Relaxed structures: Fm-3m SrSe(100) on Pa-3 MgTe2(100)

5 cells of SrSe(100) on 2 of MgTe2(100), with [031] along [011]; the film is strained by +0.8% and +0.8% in the plane and +0.0% along its normal. The learned potential PET-MAD placed the film on the substrate, for up to three pairs of terminations. DFT then relaxed up to 6 Å on each side of the interface, with the rest of the substrate held and the rest of the film rigid, and the same atoms of each slab alone.

The interface (28 Mg, 30 Se, 30 Sr and 56 Te atoms), relaxed in r2SCAN+rVV10:
144
Lattice="7.0431 7.0431 0 -7.0431 7.0431 0 0 0 56" pbc="T T F"
Te -0.823 2.591 7.229
Te -2.69 6.107 7.232
Te 4.353 6.107 7.232
Te -0.823 9.634 7.229
Mg -3.384 3.488 8.305
Mg -0.136 7.017 8.309
Mg 6.907 7.017 8.309
Mg -3.384 10.531 8.305
Te 0.804 4.244 8.758
Te -4.318 7.76 8.76
Te 2.725 7.76 8.76
Te 0.804 11.287 8.758
Te -0.826 0.832 10.897
Te -2.698 4.352 10.893
Te 4.345 4.352 10.893
Te -0.826 7.875 10.897
Mg 0.043 3.551 11.578
Mg -3.567 7.072 11.58
Mg 3.476 7.072 11.58
Mg 0.043 10.594 11.578
Te 2.724 2.724 12.418
Te -6.246 6.246 12.418
Te 0.797 6.246 12.418
Te 2.724 9.767 12.418
Te -0.798 2.724 14.345
Te -2.724 6.246 14.345
Te 4.319 6.246 14.345
Te -0.797 9.767 14.345
Mg 0 0 15.142
Mg -3.521 3.522 15.142
Mg 3.522 3.522 15.142
Mg 0 7.043 15.142
Te 0.797 4.319 15.94
Te -4.319 7.841 15.94
Te 2.724 7.841 15.94
Te 0.797 11.362 15.94
Te -0.797 0.798 17.866
Te -2.724 4.319 17.866
Te 4.319 4.319 17.866
Te -0.797 7.841 17.866
Mg 0 3.522 18.664
Mg -3.521 7.043 18.664
Mg 3.521 7.043 18.664
Mg 0 10.565 18.664
Te 2.724 2.724 19.461
Te -6.246 6.246 19.461
Te 0.797 6.246 19.461
Te 2.724 9.767 19.461
Te -0.798 2.724 21.388
Te -2.724 6.246 21.388
Te 4.319 6.246 21.388
Te -0.797 9.767 21.388
Mg 0 0 22.185
Mg -3.521 3.522 22.185
Mg 3.522 3.522 22.185
Mg 0 7.043 22.185
Te 0.797 4.319 22.983
Te -4.319 7.841 22.983
Te 2.724 7.841 22.983
Te 0.797 11.362 22.983
Te -0.797 0.798 24.909
Te -2.724 4.319 24.909
Te 4.319 4.319 24.909
Te -0.797 7.841 24.909
Mg -0.025 3.503 25.727
Mg 3.565 7.028 25.711
Mg -3.475 7.02 25.787
Mg -0.059 10.535 25.782
Te 2.688 9.733 26.427
Te 2.713 2.725 26.491
Te 0.837 6.243 26.467
Te 0.81 13.267 26.456
Te -0.779 2.874 28.478
Te 4.289 6.278 28.502
Te -2.633 6.377 28.634
Te -0.756 9.766 28.757
Mg 0.015 0.156 28.979
Mg -3.554 3.556 29.003
Mg 3.383 3.602 29.103
Mg 0.306 7.041 29.156
Te 0.948 11.652 29.877
Te -4.423 8.001 30.028
Te 2.942 8.011 30.268
Te 0.736 4.403 30.409
Se 0.125 1.17 33.112
Sr -1.242 3.999 33.204
Se 1.606 5.444 33.202
Se -2.588 6.772 33.23
Sr 4.392 6.83 33.174
Sr -4.058 9.56 33.205
Se 2.944 9.691 33.184
Se -1.331 11.034 33.172
Sr 1.539 12.473 33.175
Sr 0.126 8.279 33.251
Sr 0.145 1.17 36.26
Se -1.243 3.984 36.29
Sr 1.564 5.399 36.297
Sr -2.663 6.801 36.285
Se 4.366 6.824 36.28
Se 0.161 8.227 36.297
Se -4.088 9.62 36.286
Sr 2.97 9.641 36.285
Sr -1.273 11.049 36.266
Se 1.55 12.449 36.281
Se 0.149 1.179 39.398
Sr -1.259 3.996 39.398
Se 1.558 5.404 39.398
Se -2.668 6.813 39.398
Sr 4.375 6.813 39.398
Sr 0.149 8.222 39.398
Sr -4.076 9.63 39.398
Se 2.967 9.63 39.398
Se -1.259 11.039 39.398
Sr 1.558 12.447 39.398
Sr 0.149 1.179 42.524
Se -1.259 3.996 42.524
Sr 1.558 5.404 42.524
Sr -2.668 6.813 42.524
Se 4.375 6.813 42.524
Se 0.149 8.222 42.524
Se -4.076 9.63 42.524
Sr 2.967 9.63 42.524
Sr -1.259 11.039 42.524
Se 1.558 12.447 42.524
Se 0.15 1.182 45.628
Se 1.558 5.408 45.628
Se -2.668 6.817 45.628
Se 2.967 9.634 45.628
Se -1.259 11.043 45.628
Sr -1.254 4.001 45.653
Sr 4.381 6.818 45.653
Sr 0.155 8.227 45.653
Sr -4.071 9.635 45.653
Sr 1.563 12.453 45.653
Sr 0.15 1.181 48.681
Sr 1.559 5.407 48.681
Sr -2.667 6.816 48.681
Sr 2.968 9.633 48.681
Sr -1.258 11.042 48.681
Se -1.259 3.999 48.763
Se 4.376 6.817 48.763
Se 0.15 8.225 48.763
Se -4.076 9.634 48.763
Se 1.559 12.451 48.763

The strained slab of Fm-3m SrSe(100) alone (30 Se and 30 Sr atoms), relaxed in r2SCAN+rVV10:
60
Lattice="7.0431 7.0431 0 -7.0431 7.0431 0 0 0 28.8" pbc="T T F"
Se 0.167 1.2 6.599
Se 1.576 5.426 6.599
Se -2.65 6.834 6.599
Se 2.985 9.652 6.599
Se -1.241 11.06 6.599
Sr -1.241 4.016 6.68
Sr 4.394 6.833 6.68
Sr 0.168 8.242 6.68
Sr -4.058 9.65 6.68
Sr 1.576 12.468 6.68
Sr 0.167 1.199 9.707
Se -1.243 4.017 9.733
Sr 1.576 5.425 9.707
Sr -2.65 6.833 9.707
Se 4.392 6.834 9.733
Se 0.166 8.243 9.733
Se -4.06 9.652 9.733
Sr 2.984 9.65 9.707
Sr -1.242 11.059 9.707
Se 1.574 12.469 9.733
Se 0.167 1.196 12.836
Sr -1.242 4.014 12.836
Se 1.575 5.422 12.836
Se -2.651 6.831 12.836
Sr 4.393 6.831 12.836
Sr 0.167 8.24 12.836
Sr -4.059 9.648 12.836
Se 2.984 9.648 12.836
Se -1.242 11.057 12.836
Sr 1.575 12.466 12.836
Sr 0.167 1.196 15.962
Se -1.242 4.014 15.962
Sr 1.575 5.422 15.962
Sr -2.651 6.831 15.962
Se 4.393 6.831 15.962
Se 0.167 8.24 15.962
Se -4.059 9.648 15.962
Sr 2.984 9.648 15.962
Sr -1.242 11.057 15.962
Se 1.575 12.466 15.962
Se 0.167 1.2 19.067
Sr -1.237 4.019 19.092
Se 1.575 5.426 19.067
Se -2.65 6.835 19.067
Sr 4.398 6.836 19.092
Sr 0.172 8.245 19.092
Sr -4.054 9.653 19.092
Se 2.984 9.652 19.067
Se -1.242 11.061 19.067
Sr 1.581 12.471 19.092
Sr 0.168 1.2 22.12
Sr 1.576 5.425 22.12
Sr -2.65 6.834 22.12
Sr 2.985 9.651 22.12
Sr -1.241 11.06 22.12
Se -1.241 4.017 22.201
Se 4.393 6.835 22.201
Se 0.167 8.243 22.201
Se -4.059 9.652 22.201
Se 1.576 12.469 22.201
